Relaxed structures from a DFT study of these cases:
- HfCl4 adsorbed on a full inhibitor layer of iodoethane (bound by EtI → C2H4* + I* + ½ H2; 2.5 per nm²) on bare Ru(0001)
- the reaction HfCl4 → HfCl3* + Cl* at a full inhibitor layer of iodoethane (bound by EtI → C2H4* + I* + ½ H2; 2.5 per nm²) on bare Ru(0001)
- the reaction [I]* + HfCl4 → Cl* + [I]HfCl3 at a full inhibitor layer of iodoethane (bound by EtI → C2H4* + I* + ½ H2; 2.5 per nm²) on bare Ru(0001)
- HfCl4 adsorbed on a full inhibitor layer of iodoethane (bound by EtI → C2H4* + I* + ½ H2; 2.5 per nm²), less one molecule per cell, on bare Ru(0001)
- the reaction HfCl4 → HfCl3* + Cl* at a full inhibitor layer of iodoethane (bound by EtI → C2H4* + I* + ½ H2; 2.5 per nm²), less one molecule per cell, on bare Ru(0001)

They can include metastable forms and reference structures, such as a clean host or a free molecule. Learned potentials proposed many of the starting structures, and made any amorphous part.

A slab (C8Cl4H16HfI4Ru100), relaxed in r2SCAN+rVV10 with the first 50 atoms held:
133
Lattice="13.485 0 0 -6.7425 11.6784 0 0 0 27.5" pbc="T T F"
Ru 0 1.557 6
Ru 2.697 1.557 6
Ru 5.394 1.557 6
Ru 8.091 1.557 6
Ru 10.788 1.557 6
Ru -1.349 3.893 6
Ru 1.348 3.893 6
Ru 4.045 3.893 6
Ru 6.742 3.893 6
Ru 9.439 3.893 6
Ru -2.697 6.229 6
Ru 0 6.229 6
Ru 2.697 6.229 6
Ru 5.394 6.229 6
Ru 8.091 6.229 6
Ru -4.046 8.564 6
Ru -1.349 8.564 6
Ru 1.348 8.564 6
Ru 4.045 8.564 6
Ru 6.742 8.564 6
Ru -5.394 10.9 6
Ru -2.697 10.9 6
Ru 0 10.9 6
Ru 2.697 10.9 6
Ru 5.394 10.9 6
Ru 1.348 0.779 8.126
Ru 4.045 0.779 8.126
Ru 6.742 0.779 8.126
Ru 9.439 0.779 8.126
Ru 12.136 0.779 8.126
Ru 0 3.114 8.126
Ru 2.697 3.114 8.126
Ru 5.394 3.114 8.126
Ru 8.091 3.114 8.126
Ru 10.788 3.114 8.126
Ru -1.349 5.45 8.126
Ru 1.348 5.45 8.126
Ru 4.045 5.45 8.126
Ru 6.742 5.45 8.126
Ru 9.439 5.45 8.126
Ru -2.697 7.786 8.126
Ru 0 7.786 8.126
Ru 2.697 7.786 8.126
Ru 5.394 7.786 8.126
Ru 8.091 7.786 8.126
Ru -4.046 10.121 8.126
Ru -1.349 10.121 8.126
Ru 1.348 10.121 8.126
Ru 4.045 10.121 8.126
Ru 6.742 10.121 8.126
Ru 8.102 1.546 10.245
Ru 2.697 1.56 10.239
Ru 5.38 1.569 10.246
Ru 4.033 3.899 10.242
Ru -2.7 6.217 10.238
Ru -0.009 6.227 10.245
Ru 5.385 6.215 10.248
Ru 8.087 6.23 10.244
Ru -1.353 8.569 10.242
Ru 4.028 8.562 10.244
Ru 6.751 8.558 10.238
Ru -2.688 10.899 10.209
Ru 2.701 10.9 10.229
Ru 5.397 10.887 10.219
Ru -0.028 1.554 10.256
Ru 10.8 1.552 10.289
Ru -1.348 3.896 10.292
Ru 1.336 3.895 10.254
Ru 6.736 3.893 10.254
Ru 9.449 3.887 10.27
Ru 2.681 6.211 10.274
Ru -4.061 8.579 10.252
Ru 1.348 8.576 10.266
Ru -5.387 10.887 10.252
Ru 0.014 10.881 10.262
Ru 4.043 0.748 12.266
Ru 9.425 0.742 12.296
Ru 1.347 0.797 12.267
Ru 6.722 0.796 12.269
Ru 0.002 3.095 12.327
Ru 5.381 3.115 12.283
Ru 8.074 3.096 12.278
Ru -1.371 5.417 12.327
Ru 4.04 5.449 12.305
Ru 6.752 5.456 12.294
Ru 9.437 5.455 12.308
Ru -2.691 7.793 12.272
Ru -0.03 7.797 12.284
Ru 2.703 7.782 12.294
Ru 5.376 7.776 12.265
Ru 8.08 7.787 12.296
Ru -1.367 10.131 12.276
Ru 4.051 10.121 12.268
Ru 6.759 10.106 12.279
Ru 12.137 0.739 12.434
Ru 2.706 3.07 12.376
Ru 10.777 3.108 12.379
Ru 1.293 5.448 12.36
Ru -4.055 10.127 12.424
Ru 1.319 10.133 12.446
C 1.627 2.253 14.067
C -2.918 10.887 14.13
C 5.604 10.878 14.06
H 1.543 1.143 14.246
H 6.594 10.361 14.242
H 4.811 10.168 14.34
C 2.212 10.946 14.292
H 3.863 0.296 14.354
H 8.965 0.365 14.438
H 0.708 2.745 14.428
H -1.958 10.428 14.419
C 2.878 2.838 14.49
I 8.062 6.256 14.544
C 12.231 0.538 14.568
I 6.661 2.321 14.561
I 4.082 7.085 14.551
I -1.412 7.668 14.63
C -4.113 10.191 14.555
C 0.992 10.254 14.569
H 3.108 10.472 14.673
H 3.659 2.176 14.842
Cl 10.278 3.106 14.789
Cl 1.038 5.414 14.836
H 0.119 10.825 14.866
H -0.389 1 15.023
H 2.849 3.782 15.019
H -3.994 9.219 15.02
H 1.081 9.284 15.045
H -4.909 10.784 14.996
H 11.308 0.792 15.076
Hf -1.389 4.706 15.154
Cl -0.389 3.138 16.638
Cl -2.644 5.628 16.951

A slab (C8Cl4H16HfI4Ru100), relaxed in r2SCAN+rVV10 with the first 50 atoms held:
133
Lattice="13.485 0 0 -6.7425 11.6784 0 0 0 27.5" pbc="T T F"
Ru 0 1.557 6
Ru 2.697 1.557 6
Ru 5.394 1.557 6
Ru 8.091 1.557 6
Ru 10.788 1.557 6
Ru -1.349 3.893 6
Ru 1.348 3.893 6
Ru 4.045 3.893 6
Ru 6.742 3.893 6
Ru 9.439 3.893 6
Ru -2.697 6.229 6
Ru 0 6.229 6
Ru 2.697 6.229 6
Ru 5.394 6.229 6
Ru 8.091 6.229 6
Ru -4.046 8.564 6
Ru -1.349 8.564 6
Ru 1.348 8.564 6
Ru 4.045 8.564 6
Ru 6.742 8.564 6
Ru -5.394 10.9 6
Ru -2.697 10.9 6
Ru 0 10.9 6
Ru 2.697 10.9 6
Ru 5.394 10.9 6
Ru 1.348 0.779 8.126
Ru 4.045 0.779 8.126
Ru 6.742 0.779 8.126
Ru 9.439 0.779 8.126
Ru 12.136 0.779 8.126
Ru 0 3.114 8.126
Ru 2.697 3.114 8.126
Ru 5.394 3.114 8.126
Ru 8.091 3.114 8.126
Ru 10.788 3.114 8.126
Ru -1.349 5.45 8.126
Ru 1.348 5.45 8.126
Ru 4.045 5.45 8.126
Ru 6.742 5.45 8.126
Ru 9.439 5.45 8.126
Ru -2.697 7.786 8.126
Ru 0 7.786 8.126
Ru 2.697 7.786 8.126
Ru 5.394 7.786 8.126
Ru 8.091 7.786 8.126
Ru -4.046 10.121 8.126
Ru -1.349 10.121 8.126
Ru 1.348 10.121 8.126
Ru 4.045 10.121 8.126
Ru 6.742 10.121 8.126
Ru 8.103 1.546 10.236
Ru 5.384 1.565 10.238
Ru 1.339 3.891 10.249
Ru 4.038 3.893 10.238
Ru -2.709 6.211 10.242
Ru 8.087 6.231 10.249
Ru -1.348 8.567 10.233
Ru 4.042 8.567 10.247
Ru 6.746 8.575 10.247
Ru -2.689 10.892 10.207
Ru 2.694 10.904 10.215
Ru -0.011 1.566 10.251
Ru 2.694 1.557 10.252
Ru 10.79 1.568 10.268
Ru -1.345 3.894 10.3
Ru 6.734 3.893 10.252
Ru 9.452 3.896 10.262
Ru 0.001 6.213 10.265
Ru 2.678 6.203 10.27
Ru 5.382 6.222 10.256
Ru -4.078 8.591 10.25
Ru 1.349 8.576 10.253
Ru -5.395 10.886 10.256
Ru 0.012 10.878 10.253
Ru 5.4 10.89 10.271
Ru -2.712 7.796 12.243
Ru 4.053 0.743 12.252
Ru 9.438 0.745 12.274
Ru 1.349 0.8 12.27
Ru 6.738 0.785 12.263
Ru 12.149 0.77 12.313
Ru -0.012 3.101 12.326
Ru 5.391 3.105 12.281
Ru 8.076 3.096 12.264
Ru 4.038 5.437 12.293
Ru 6.747 5.456 12.294
Ru 9.415 5.454 12.31
Ru -0.007 7.788 12.269
Ru 2.693 7.755 12.287
Ru 5.378 7.782 12.275
Ru 8.078 7.778 12.302
Ru -1.363 10.116 12.28
Ru 3.99 10.115 12.274
Ru 2.702 3.051 12.394
Ru 10.771 3.084 12.391
Ru 1.312 5.406 12.376
Ru -1.379 5.46 12.37
Ru -4.047 10.12 12.425
Ru 1.318 10.111 12.417
Ru 6.676 10.157 12.438
C -2.764 10.812 14.069
C 2.508 10.765 14.129
H 4.063 0.208 14.344
C 2.002 2.147 14.259
H -1.782 10.323 14.302
C 6.312 11.36 14.269
H 9.302 0.156 14.41
H 12.1 0.251 14.383
H 2.075 1.055 14.373
H 3.467 10.26 14.369
C 3.211 2.868 14.485
I 4.031 6.963 14.548
I -1.404 7.326 14.499
C 6.238 9.953 14.532
C -3.945 10.124 14.547
C 1.317 10.055 14.544
I 6.811 2.249 14.558
I 8.08 6.204 14.564
H 0.387 0.238 14.703
H 4.106 2.307 14.708
H 1.09 2.538 14.676
Cl 10.301 2.674 14.755
H 5.283 9.512 14.782
Cl 1.056 5.159 14.937
H 3.161 3.821 14.996
Hf -1.248 4.147 15.022
H -3.817 9.137 14.98
H 1.442 9.06 14.957
H 7.068 9.477 15.044
H 0.526 10.639 15.005
H -4.691 10.722 15.06
Cl -0.382 2.464 16.46
Cl -2.38 5.195 16.829

A slab (C8H16I4Ru100), relaxed in r2SCAN+rVV10 with the first 50 atoms held:
128
Lattice="13.485 0 0 -6.7425 11.6784 0 0 0 22.5" pbc="T T F"
Ru 0 1.557 6
Ru 2.697 1.557 6
Ru 5.394 1.557 6
Ru 8.091 1.557 6
Ru 10.788 1.557 6
Ru -1.349 3.893 6
Ru 1.348 3.893 6
Ru 4.045 3.893 6
Ru 6.742 3.893 6
Ru 9.439 3.893 6
Ru -2.697 6.229 6
Ru 0 6.229 6
Ru 2.697 6.229 6
Ru 5.394 6.229 6
Ru 8.091 6.229 6
Ru -4.046 8.564 6
Ru -1.349 8.564 6
Ru 1.348 8.564 6
Ru 4.045 8.564 6
Ru 6.742 8.564 6
Ru -5.394 10.9 6
Ru -2.697 10.9 6
Ru 0 10.9 6
Ru 2.697 10.9 6
Ru 5.394 10.9 6
Ru 1.348 0.779 8.126
Ru 4.045 0.779 8.126
Ru 6.742 0.779 8.126
Ru 9.439 0.779 8.126
Ru 12.136 0.779 8.126
Ru 0 3.114 8.126
Ru 2.697 3.114 8.126
Ru 5.394 3.114 8.126
Ru 8.091 3.114 8.126
Ru 10.788 3.114 8.126
Ru -1.349 5.45 8.126
Ru 1.348 5.45 8.126
Ru 4.045 5.45 8.126
Ru 6.742 5.45 8.126
Ru 9.439 5.45 8.126
Ru -2.697 7.786 8.126
Ru 0 7.786 8.126
Ru 2.697 7.786 8.126
Ru 5.394 7.786 8.126
Ru 8.091 7.786 8.126
Ru -4.046 10.121 8.126
Ru -1.349 10.121 8.126
Ru 1.348 10.121 8.126
Ru 4.045 10.121 8.126
Ru 6.742 10.121 8.126
Ru -0.004 1.555 10.243
Ru 4.034 3.887 10.25
Ru 8.093 6.229 10.25
Ru 4.045 8.575 10.246
Ru 6.752 8.574 10.245
Ru -2.689 10.904 10.216
Ru 2.695 10.903 10.21
Ru 8.098 1.549 10.254
Ru 2.698 1.556 10.251
Ru 5.375 1.569 10.255
Ru 10.779 1.572 10.257
Ru -1.366 3.881 10.253
Ru 1.351 3.885 10.261
Ru 6.732 3.897 10.252
Ru 9.449 3.889 10.256
Ru -2.699 6.218 10.254
Ru 0.001 6.224 10.262
Ru 2.689 6.222 10.251
Ru 5.392 6.223 10.254
Ru -4.062 8.583 10.268
Ru -1.346 8.571 10.254
Ru 1.341 8.58 10.259
Ru -5.386 10.894 10.25
Ru 0.015 10.889 10.259
Ru 5.398 10.895 10.257
Ru 1.33 0.771 12.267
Ru 4.026 0.782 12.302
Ru 6.728 0.796 12.276
Ru 9.446 0.785 12.308
Ru 12.128 0.787 12.302
Ru -0.026 3.09 12.319
Ru 5.374 3.103 12.303
Ru 8.092 3.093 12.296
Ru 10.783 3.09 12.297
Ru -1.362 5.433 12.307
Ru 1.358 5.436 12.306
Ru 9.433 5.436 12.313
Ru 4.056 5.457 12.285
Ru 6.756 5.459 12.299
Ru -2.684 7.769 12.281
Ru -0.003 7.78 12.294
Ru 2.699 7.776 12.285
Ru 5.384 7.794 12.274
Ru 8.085 7.775 12.303
Ru -1.361 10.132 12.292
Ru 4.003 10.13 12.277
Ru 2.611 3.139 12.426
Ru -4.041 10.118 12.423
Ru 1.321 10.118 12.412
Ru 6.69 10.151 12.409
C -2.724 10.845 14.025
C 2.53 10.853 14.075
C 1.333 2.969 14.21
C 2.096 4.19 14.242
H -1.718 10.372 14.248
C 6.543 11.483 14.157
H 4.065 0.256 14.306
H 9.335 0.262 14.341
H 12.394 0.464 14.339
H 0.205 3.113 14.272
H 1.485 5.138 14.301
H 3.497 10.357 14.327
H 0.712 0.308 14.502
C -3.863 10.119 14.545
C 6.37 10.095 14.516
C 1.347 10.152 14.537
I 6.7 2.301 14.564
I 8.093 6.215 14.573
I -1.317 6.985 14.566
I 4.051 7.093 14.57
H 1.619 2.148 14.862
H 2.96 4.285 14.891
H 5.392 9.777 14.853
H -3.682 9.139 14.975
H 1.485 9.174 14.985
H 7.18 9.571 15.01
H 0.562 10.75 14.99
H -4.608 10.701 15.076

A slab (C8H16I4Ru100), relaxed in r2SCAN+rVV10 with the first 50 atoms held:
128
Lattice="13.485 0 0 -6.7425 11.6784 0 0 0 22.5" pbc="T T F"
Ru 0 1.557 6
Ru 2.697 1.557 6
Ru 5.394 1.557 6
Ru 8.091 1.557 6
Ru 10.788 1.557 6
Ru -1.349 3.893 6
Ru 1.348 3.893 6
Ru 4.045 3.893 6
Ru 6.742 3.893 6
Ru 9.439 3.893 6
Ru -2.697 6.229 6
Ru 0 6.229 6
Ru 2.697 6.229 6
Ru 5.394 6.229 6
Ru 8.091 6.229 6
Ru -4.046 8.564 6
Ru -1.349 8.564 6
Ru 1.348 8.564 6
Ru 4.045 8.564 6
Ru 6.742 8.564 6
Ru -5.394 10.9 6
Ru -2.697 10.9 6
Ru 0 10.9 6
Ru 2.697 10.9 6
Ru 5.394 10.9 6
Ru 1.348 0.779 8.126
Ru 4.045 0.779 8.126
Ru 6.742 0.779 8.126
Ru 9.439 0.779 8.126
Ru 12.136 0.779 8.126
Ru 0 3.114 8.126
Ru 2.697 3.114 8.126
Ru 5.394 3.114 8.126
Ru 8.091 3.114 8.126
Ru 10.788 3.114 8.126
Ru -1.349 5.45 8.126
Ru 1.348 5.45 8.126
Ru 4.045 5.45 8.126
Ru 6.742 5.45 8.126
Ru 9.439 5.45 8.126
Ru -2.697 7.786 8.126
Ru 0 7.786 8.126
Ru 2.697 7.786 8.126
Ru 5.394 7.786 8.126
Ru 8.091 7.786 8.126
Ru -4.046 10.121 8.126
Ru -1.349 10.121 8.126
Ru 1.348 10.121 8.126
Ru 4.045 10.121 8.126
Ru 6.742 10.121 8.126
Ru 0.005 1.561 10.247
Ru 10.789 1.558 10.249
Ru 1.338 3.897 10.21
Ru -2.689 10.903 10.217
Ru 2.709 10.904 10.205
Ru 5.399 10.891 10.249
Ru 8.103 1.545 10.259
Ru 2.703 1.561 10.268
Ru 5.385 1.558 10.255
Ru -1.359 3.867 10.253
Ru 4.034 3.879 10.264
Ru 6.736 3.894 10.256
Ru 9.455 3.887 10.262
Ru -2.7 6.22 10.252
Ru 0.005 6.229 10.255
Ru 2.689 6.218 10.254
Ru 5.398 6.222 10.251
Ru 8.094 6.227 10.251
Ru -4.052 8.576 10.269
Ru -1.346 8.57 10.256
Ru 1.348 8.578 10.258
Ru 4.044 8.569 10.256
Ru 6.749 8.568 10.262
Ru -5.388 10.885 10.256
Ru 0.017 10.883 10.262
Ru 1.332 0.757 12.29
Ru 4.027 0.758 12.294
Ru 6.739 0.783 12.282
Ru 9.457 0.774 12.298
Ru 0.002 3.127 12.297
Ru 5.391 3.097 12.299
Ru 8.103 3.09 12.296
Ru 10.797 3.093 12.294
Ru -1.358 5.434 12.298
Ru 1.352 5.423 12.291
Ru 9.438 5.428 12.313
Ru 4.057 5.454 12.288
Ru 6.761 5.455 12.3
Ru -2.678 7.767 12.283
Ru 0.006 7.771 12.29
Ru 2.7 7.763 12.288
Ru 5.381 7.795 12.294
Ru 8.085 7.781 12.311
Ru -1.36 10.126 12.295
Ru 4.028 10.121 12.293
Ru 6.732 10.119 12.303
Ru 12.16 0.786 12.405
Ru 2.7 3.1 12.417
Ru -4.038 10.111 12.434
Ru 1.333 10.11 12.406
C 13.378 0.134 14.106
C 1.483 3.834 14.083
C -2.776 10.803 14.085
C 2.556 10.802 14.069
H 9.357 0.209 14.334
H 0.887 0.607 14.322
H 1.433 4.927 14.328
H -1.777 10.334 14.302
H 3.533 10.302 14.312
H 4.003 0.204 14.37
H 0.507 3.365 14.357
H 6.657 10.741 14.404
C 12.22 0.897 14.535
C 2.68 3.151 14.541
C 1.371 10.106 14.532
I 6.732 2.282 14.57
I 8.093 6.214 14.569
I -1.301 6.966 14.565
I 4.016 7.002 14.568
C -3.924 10.051 14.556
H 12.387 1.89 14.939
H 11.432 0.357 15.049
H 2.552 2.186 15.024
H 3.471 3.756 14.972
H -3.737 9.064 14.964
H 1.499 9.12 14.966
H 0.595 10.707 14.996
H -4.705 10.596 15.076

A slab (C8H16I4Ru100), relaxed in r2SCAN+rVV10 with the first 50 atoms held:
128
Lattice="13.485 0 0 -6.7425 11.6784 0 0 0 22.5" pbc="T T F"
Ru 0 1.557 6
Ru 2.697 1.557 6
Ru 5.394 1.557 6
Ru 8.091 1.557 6
Ru 10.788 1.557 6
Ru -1.349 3.893 6
Ru 1.348 3.893 6
Ru 4.045 3.893 6
Ru 6.742 3.893 6
Ru 9.439 3.893 6
Ru -2.697 6.229 6
Ru 0 6.229 6
Ru 2.697 6.229 6
Ru 5.394 6.229 6
Ru 8.091 6.229 6
Ru -4.046 8.564 6
Ru -1.349 8.564 6
Ru 1.348 8.564 6
Ru 4.045 8.564 6
Ru 6.742 8.564 6
Ru -5.394 10.9 6
Ru -2.697 10.9 6
Ru 0 10.9 6
Ru 2.697 10.9 6
Ru 5.394 10.9 6
Ru 1.348 0.779 8.126
Ru 4.045 0.779 8.126
Ru 6.742 0.779 8.126
Ru 9.439 0.779 8.126
Ru 12.136 0.779 8.126
Ru 0 3.114 8.126
Ru 2.697 3.114 8.126
Ru 5.394 3.114 8.126
Ru 8.091 3.114 8.126
Ru 10.788 3.114 8.126
Ru -1.349 5.45 8.126
Ru 1.348 5.45 8.126
Ru 4.045 5.45 8.126
Ru 6.742 5.45 8.126
Ru 9.439 5.45 8.126
Ru -2.697 7.786 8.126
Ru 0 7.786 8.126
Ru 2.697 7.786 8.126
Ru 5.394 7.786 8.126
Ru 8.091 7.786 8.126
Ru -4.046 10.121 8.126
Ru -1.349 10.121 8.126
Ru 1.348 10.121 8.126
Ru 4.045 10.121 8.126
Ru 6.742 10.121 8.126
Ru 2.698 1.548 10.246
Ru 8.096 1.546 10.246
Ru 10.783 1.564 10.233
Ru 1.348 3.889 10.246
Ru 4.041 3.887 10.248
Ru -0.003 6.229 10.242
Ru -2.684 10.898 10.212
Ru 2.708 10.902 10.207
Ru -0.011 1.544 10.254
Ru 5.381 1.564 10.256
Ru -1.361 3.877 10.26
Ru 6.737 3.895 10.259
Ru 9.451 3.889 10.263
Ru -2.702 6.223 10.25
Ru 2.697 6.211 10.255
Ru 5.399 6.219 10.257
Ru 8.093 6.227 10.251
Ru -4.049 8.575 10.264
Ru -1.354 8.57 10.255
Ru 1.34 8.577 10.263
Ru 4.043 8.571 10.256
Ru 6.748 8.579 10.258
Ru -5.398 10.888 10.267
Ru 0.007 10.879 10.262
Ru 5.406 10.907 10.269
Ru 4.04 0.749 12.29
Ru 9.44 0.747 12.268
Ru 1.338 0.78 12.291
Ru 6.742 0.783 12.276
Ru 0.018 3.097 12.276
Ru 5.391 3.102 12.3
Ru 8.094 3.088 12.289
Ru 10.803 3.08 12.3
Ru -1.355 5.444 12.303
Ru 4.051 5.441 12.297
Ru 9.451 5.432 12.308
Ru 1.324 5.459 12.293
Ru 6.766 5.455 12.307
Ru -2.695 7.775 12.269
Ru -0.014 7.767 12.303
Ru 2.711 7.769 12.279
Ru 5.384 7.801 12.295
Ru 8.087 7.785 12.309
Ru -1.369 10.107 12.302
Ru 4.045 10.129 12.291
Ru 6.725 10.128 12.3
Ru 2.693 3.104 12.395
Ru -4.054 10.109 12.422
Ru 1.323 10.107 12.41
Ru 12.126 0.804 12.489
C 1.554 2.409 14.136
C 2.494 10.717 14.145
C -2.825 10.832 14.079
H 3.972 0.245 14.331
H -1.847 10.347 14.332
H 9.299 0.103 14.428
H 1.545 1.328 14.387
C 11.525 1.752 14.43
H 0.596 2.886 14.416
H 3.439 10.182 14.374
C 2.747 3.135 14.519
C 1.282 10.033 14.537
C -4.002 10.123 14.549
C 12.268 0.537 14.618
I 6.775 2.274 14.569
I -0.075 6.17 14.582
I 8.166 6.236 14.567
I 4.05 7.032 14.56
H 10.469 1.75 14.691
H -1.481 2.693 14.695
H 3.573 2.577 14.949
H 2.617 4.123 14.947
H 1.371 9.031 14.943
H -0.209 0.611 15.008
H -3.851 9.145 14.994
H 0.499 10.634 14.989
H -4.794 10.698 15.019
H 5 11.347 14.997

A slab (C8Cl4H16HfI4Ru100), relaxed in r2SCAN+rVV10 with the first 50 atoms held:
133
Lattice="13.485 0 0 -6.7425 11.6784 0 0 0 27.5" pbc="T T F"
Ru 0 1.557 6
Ru 2.697 1.557 6
Ru 5.394 1.557 6
Ru 8.091 1.557 6
Ru 10.788 1.557 6
Ru -1.349 3.893 6
Ru 1.348 3.893 6
Ru 4.045 3.893 6
Ru 6.742 3.893 6
Ru 9.439 3.893 6
Ru -2.697 6.229 6
Ru 0 6.229 6
Ru 2.697 6.229 6
Ru 5.394 6.229 6
Ru 8.091 6.229 6
Ru -4.046 8.564 6
Ru -1.349 8.564 6
Ru 1.348 8.564 6
Ru 4.045 8.564 6
Ru 6.742 8.564 6
Ru -5.394 10.9 6
Ru -2.697 10.9 6
Ru 0 10.9 6
Ru 2.697 10.9 6
Ru 5.394 10.9 6
Ru 1.348 0.779 8.126
Ru 4.045 0.779 8.126
Ru 6.742 0.779 8.126
Ru 9.439 0.779 8.126
Ru 12.136 0.779 8.126
Ru 0 3.114 8.126
Ru 2.697 3.114 8.126
Ru 5.394 3.114 8.126
Ru 8.091 3.114 8.126
Ru 10.788 3.114 8.126
Ru -1.349 5.45 8.126
Ru 1.348 5.45 8.126
Ru 4.045 5.45 8.126
Ru 6.742 5.45 8.126
Ru 9.439 5.45 8.126
Ru -2.697 7.786 8.126
Ru 0 7.786 8.126
Ru 2.697 7.786 8.126
Ru 5.394 7.786 8.126
Ru 8.091 7.786 8.126
Ru -4.046 10.121 8.126
Ru -1.349 10.121 8.126
Ru 1.348 10.121 8.126
Ru 4.045 10.121 8.126
Ru 6.742 10.121 8.126
Ru 8.093 1.545 10.243
Ru 0.001 1.55 10.22
Ru 5.38 1.571 10.237
Ru 4.047 3.891 10.242
Ru 9.427 3.894 10.229
Ru 2.694 6.21 10.24
Ru 8.086 6.229 10.215
Ru 4.037 8.575 10.241
Ru 6.754 8.573 10.238
Ru -2.696 10.889 10.219
Ru 2.695 10.896 10.213
Ru 10.79 1.539 10.252
Ru 2.68 1.56 10.263
Ru -1.346 3.882 10.251
Ru 1.355 3.877 10.264
Ru 6.73 3.892 10.257
Ru -2.71 6.234 10.27
Ru -0.01 6.227 10.253
Ru 5.392 6.221 10.252
Ru -4.057 8.574 10.279
Ru -1.364 8.566 10.276
Ru 1.324 8.575 10.252
Ru -5.394 10.883 10.3
Ru -0.004 10.875 10.258
Ru 5.396 10.904 10.282
Ru 1.315 0.794 12.282
Ru 4.046 0.786 12.269
Ru 6.738 0.786 12.261
Ru 9.431 0.76 12.272
Ru -0.01 3.078 12.283
Ru 5.377 3.106 12.289
Ru 8.069 3.089 12.272
Ru 10.744 3.127 12.251
Ru -1.342 5.443 12.308
Ru 1.338 5.435 12.271
Ru 9.425 5.43 12.292
Ru 4.039 5.453 12.291
Ru 6.76 5.466 12.316
Ru -0.002 7.761 12.309
Ru 2.693 7.777 12.25
Ru 5.376 7.781 12.27
Ru 8.067 7.757 12.283
Ru -1.36 10.113 12.3
Ru 4.009 10.129 12.283
Ru 12.093 0.804 12.42
Ru -2.708 7.778 12.371
Ru 1.313 10.105 12.408
Ru 6.718 10.097 12.373
Ru 2.676 3.089 12.458
Ru -4.057 10.157 12.56
C -2.693 11.084 14.017
H 4.262 0.525 14.159
C 2.468 10.72 14.157
C -0.543 1.635 14.251
Cl 10.537 4.406 14.292
H 9.262 0.106 14.428
H -0.458 2.737 14.362
H 3.429 10.214 14.386
H -1.785 10.539 14.37
C 11.645 1.091 14.512
C 3.511 3.564 14.454
C 1.268 10.026 14.544
I 7.099 2.076 14.613
C 2.352 2.764 14.588
I 0.283 6.163 14.604
I 3.969 7.312 14.552
H 0.319 1.109 14.658
H 10.84 1.782 14.739
H 4.48 3.13 14.679
H 3.435 4.609 14.724
C -3.938 10.676 14.66
Hf 8.466 8.512 14.783
H 2.466 1.734 14.905
H 1.45 3.243 14.949
Cl -2.673 7.769 14.86
H 1.356 9.021 14.94
Cl 6.492 10 14.853
H -4.611 11.482 14.936
I 7.305 5.861 14.961
H 0.478 10.618 14.995
H 11.592 0.155 15.052
H -3.745 10.069 15.572
Cl 8.388 8.428 17.2
